Relaxed surfaces of Sn3Lu4O12 (P-1)

Miller indices refer to the conventional cell with roughly a = 6.2 Å, b = 6.4 Å, c = 6.3 Å, alpha = 99.0°, beta = 99.2°, gamma = 100.2°. A slab's termination, or an adsorbate's site, needn't be the most stable one. Unless it was free, the lattice is the bulk crystal's, which may come from another functional.

A (111) slab with H added as an adsorbate (1 H, 12 Lu, 36 O and 9 Sn atoms, net moment 1 μB), relaxed in r2SCAN with the first 35 atoms held:
58
Lattice="9.5014 0 0 -4.5104 8.4501 0 0 0 23.6844" pbc="T T F"
O 6.67 3.291 6.717
O 3.515 4.088 6.713
O 3.975 0.853 6.895
O -3.368 6.678 6.949
O 3.057 8.042 6.978
O 0.885 1.51 7.093
Lu 8.115 1.65 7.446
Sn -2.334 8.433 7.413
Lu 4.044 6.15 7.495
Sn 4.805 2.782 7.566
Lu 1.649 3.575 7.807
Sn -2.178 5.079 7.804
O -0.962 6.833 7.816
Lu 1.04 7.817 7.764
O -0.596 3.761 8.027
O 1.975 5.755 8.203
O 5.994 1.413 8.54
O 5.454 4.555 8.646
O 3.213 2.545 8.941
O -2.798 8.354 9.386
O 8.427 1.392 9.573
O 4.063 6.774 9.702
O -1.764 5.32 9.922
O 0.984 7.482 9.983
O 1.346 3.98 10.064
Sn 2.245 5.871 10.281
Lu -0.698 3.417 10.391
Lu -1.221 7.34 10.5
Sn 0 0 10.592
Lu 6.212 1.11 10.685
Lu 5.689 5.033 10.793
Sn 2.746 2.579 10.903
O 3.645 4.471 11.12
O 4.007 0.968 11.202
O 6.755 3.13 11.262
O 0.892 1.73 11.481
O -3.415 7.087 11.604
O 7.798 0.01 11.745
O 1.832 5.933 12.26
O -0.999 7.009 12.632
O -0.56 4.001 12.668
O 3.03 2.68 12.987
O 5.953 1.411 13.147
O 5.643 4.78 13.144
Lu 3.936 0.594 13.405
Sn 7.045 3.194 13.397
Lu 3.381 4.839 13.377
Sn 0.265 5.736 13.628
Lu 0.915 2.314 13.684
Lu -3.168 6.877 13.738
Sn 2.826 8.345 13.71
O 4.119 6.861 14.112
O 1.91 0.446 14.189
O 8.415 1.555 14.172
O 1.043 7.566 14.345
O 1.486 4.368 14.487
O -1.446 5.845 14.894
H -1.378 5.425 15.756

A (111) slab with H added as an adsorbate (1 H, 12 Lu, 36 O and 9 Sn atoms, net moment 1 μB), relaxed in r2SCAN with the first 35 atoms held:
58
Lattice="9.5014 0 0 -4.5104 8.4501 0 0 0 23.6844" pbc="T T F"
O 6.67 3.291 6.717
O 3.515 4.088 6.713
O 3.975 0.853 6.895
O -3.368 6.678 6.949
O 3.057 8.042 6.978
O 0.885 1.51 7.093
Lu 8.115 1.65 7.446
Sn -2.334 8.433 7.413
Lu 4.044 6.15 7.495
Sn 4.805 2.782 7.566
Lu 1.649 3.575 7.807
Sn -2.178 5.079 7.804
O -0.962 6.833 7.816
Lu 1.04 7.817 7.764
O -0.596 3.761 8.027
O 1.975 5.755 8.203
O 5.994 1.413 8.54
O 5.454 4.555 8.646
O 3.213 2.545 8.941
O -2.798 8.354 9.386
O 8.427 1.392 9.573
O 4.063 6.774 9.702
O -1.764 5.32 9.922
O 0.984 7.482 9.983
O 1.346 3.98 10.064
Sn 2.245 5.871 10.281
Lu -0.698 3.417 10.391
Lu -1.221 7.34 10.5
Sn 0 0 10.592
Lu 6.212 1.11 10.685
Lu 5.689 5.033 10.793
Sn 2.746 2.579 10.903
O 3.645 4.471 11.12
O 4.007 0.968 11.202
O 6.755 3.13 11.262
O 0.929 1.688 11.481
O -3.414 7.074 11.6
O 7.834 0.07 11.799
O 1.807 5.961 12.274
O -0.48 3.836 12.606
O -0.963 7.041 12.605
O 3.03 2.653 12.995
O 5.553 4.762 13.088
O 6.056 1.4 13.305
Lu 3.97 0.585 13.421
Sn 7.066 3.447 13.438
Lu 3.338 4.83 13.375
Lu 0.967 2.29 13.658
Sn 0.172 5.66 13.664
Lu -3.119 6.816 13.728
Sn 2.753 8.219 13.716
O 4.089 6.79 14.14
O 1.96 0.402 14.232
O 0.969 7.488 14.399
O 1.468 4.313 14.463
O -1.668 5.347 14.51
O 8.637 1.133 14.585
H 9.124 0.602 15.232

A (111) slab (12 Lu, 36 O and 9 Sn atoms), relaxed in r2SCAN with the first 35 atoms held:
57
Lattice="9.5014 0 0 -4.5104 8.4501 0 0 0 23.6844" pbc="T T F"
O 6.67 3.291 6.717
O 3.515 4.088 6.713
O 3.975 0.853 6.895
O -3.368 6.678 6.949
O 3.057 8.042 6.978
O 0.885 1.51 7.093
Lu 8.115 1.65 7.446
Sn -2.334 8.433 7.413
Lu 4.044 6.15 7.495
Sn 4.805 2.782 7.566
Lu 1.649 3.575 7.807
Sn -2.178 5.079 7.804
O -0.962 6.833 7.816
Lu 1.04 7.817 7.764
O -0.596 3.761 8.027
O 1.975 5.755 8.203
O 5.994 1.413 8.54
O 5.454 4.555 8.646
O 3.213 2.545 8.941
O -2.798 8.354 9.386
O 8.427 1.392 9.573
O 4.063 6.774 9.702
O -1.764 5.32 9.922
O 0.984 7.482 9.983
O 1.346 3.98 10.064
Sn 2.245 5.871 10.281
Lu -0.698 3.417 10.391
Lu -1.221 7.34 10.5
Sn 0 0 10.592
Lu 6.212 1.11 10.685
Lu 5.689 5.033 10.793
Sn 2.746 2.579 10.903
O 3.645 4.471 11.12
O 4.007 0.968 11.202
O 6.755 3.13 11.262
O 0.926 1.677 11.482
O -3.436 7.058 11.611
O 7.789 0.098 11.8
O 1.779 5.905 12.243
O -0.462 3.895 12.538
O -1.004 7.038 12.645
O 3.015 2.697 12.981
O 5.585 4.69 13.158
Lu 3.951 0.634 13.42
O 5.953 1.619 13.368
Sn 7.168 3.372 13.38
Lu 3.342 4.877 13.378
Sn 0.186 5.669 13.618
Lu 0.946 2.302 13.69
Lu -3.124 6.801 13.738
Sn 7.325 0.018 13.773
O 4.106 6.942 14.092
O 1.933 0.409 14.207
O 8.359 1.774 14.237
O 1.016 7.598 14.289
O 1.475 4.363 14.471
O -1.68 5.159 14.465

A (111) slab (12 Lu, 36 O and 9 Sn atoms), relaxed in HSE06+D4 with the first 35 atoms held:
57
Lattice="9.5014 0 0 -4.5104 8.4501 0 0 0 23.6844" pbc="T T F"
O 6.67 3.291 6.717
O 3.515 4.088 6.713
O 3.975 0.853 6.895
O -3.368 6.678 6.949
O 3.057 8.042 6.978
O 0.885 1.51 7.093
Lu 8.115 1.65 7.446
Sn -2.334 8.433 7.413
Lu 4.044 6.15 7.495
Sn 4.805 2.782 7.566
Lu 1.649 3.575 7.807
Sn -2.178 5.079 7.804
O -0.962 6.833 7.816
Lu 1.04 7.817 7.764
O -0.596 3.761 8.027
O 1.975 5.755 8.203
O 5.994 1.413 8.54
O 5.454 4.555 8.646
O 3.213 2.545 8.941
O -2.798 8.354 9.386
O 8.427 1.392 9.573
O 4.063 6.774 9.702
O -1.764 5.32 9.922
O 0.984 7.482 9.983
O 1.346 3.98 10.064
Sn 2.245 5.871 10.281
Lu -0.698 3.417 10.391
Lu -1.221 7.34 10.5
Sn 0 0 10.592
Lu 6.212 1.11 10.685
Lu 5.689 5.033 10.793
Sn 2.746 2.579 10.903
O 3.645 4.471 11.12
O 4.007 0.968 11.202
O 6.755 3.13 11.262
O 0.937 1.671 11.468
O -3.44 7.062 11.604
O 7.796 0.093 11.788
O 1.769 5.9 12.224
O -0.465 3.888 12.526
O -1.002 7.032 12.641
O 3.007 2.699 12.967
O 5.591 4.686 13.149
O 5.959 1.62 13.342
Lu 3.958 0.635 13.412
Sn 7.167 3.368 13.355
Lu 3.34 4.88 13.364
Sn 0.183 5.662 13.588
Sn 7.325 0.018 13.745
Lu 0.941 2.298 13.672
Lu -3.124 6.8 13.727
O 4.099 6.95 14.072
O 1.936 0.408 14.19
O 8.344 1.77 14.209
O 1.033 7.597 14.257
O 1.466 4.372 14.447
O -1.672 5.142 14.436

A (111) slab with H added as an adsorbate (1 H, 12 Lu, 36 O and 9 Sn atoms, net moment 1 μB), relaxed in HSE06+D4 with the first 35 atoms held:
58
Lattice="9.5014 0 0 -4.5104 8.4501 0 0 0 23.6844" pbc="T T F"
O 6.67 3.291 6.717
O 3.515 4.088 6.713
O 3.975 0.853 6.895
O -3.368 6.678 6.949
O 3.057 8.042 6.978
O 0.885 1.51 7.093
Lu 8.115 1.65 7.446
Sn -2.334 8.433 7.413
Lu 4.044 6.15 7.495
Sn 4.805 2.782 7.566
Lu 1.649 3.575 7.807
Sn -2.178 5.079 7.804
O -0.962 6.833 7.816
Lu 1.04 7.817 7.764
O -0.596 3.761 8.027
O 1.975 5.755 8.203
O 5.994 1.413 8.54
O 5.454 4.555 8.646
O 3.213 2.545 8.941
O -2.798 8.354 9.386
O 8.427 1.392 9.573
O 4.063 6.774 9.702
O -1.764 5.32 9.922
O 0.984 7.482 9.983
O 1.346 3.98 10.064
Sn 2.245 5.871 10.281
Lu -0.698 3.417 10.391
Lu -1.221 7.34 10.5
Sn 0 0 10.592
Lu 6.212 1.11 10.685
Lu 5.689 5.033 10.793
Sn 2.746 2.579 10.903
O 3.645 4.471 11.12
O 4.007 0.968 11.202
O 6.755 3.13 11.262
O 0.901 1.726 11.467
O -3.419 7.092 11.595
O 7.803 0.007 11.735
O 1.826 5.928 12.24
O -0.997 7.008 12.627
O -0.565 4.006 12.659
O 3.022 2.684 12.971
O 5.959 1.412 13.132
O 5.647 4.779 13.139
Lu 3.941 0.597 13.395
Sn 7.046 3.192 13.373
Lu 3.379 4.844 13.367
Sn 0.269 5.739 13.603
Lu 0.91 2.315 13.67
Lu -3.163 6.877 13.727
Sn 2.832 8.35 13.688
O 8.405 1.556 14.148
O 4.115 6.869 14.091
O 1.913 0.449 14.173
O 1.061 7.564 14.309
O 1.478 4.378 14.462
O -1.423 5.85 14.88
H -1.36 5.415 15.73
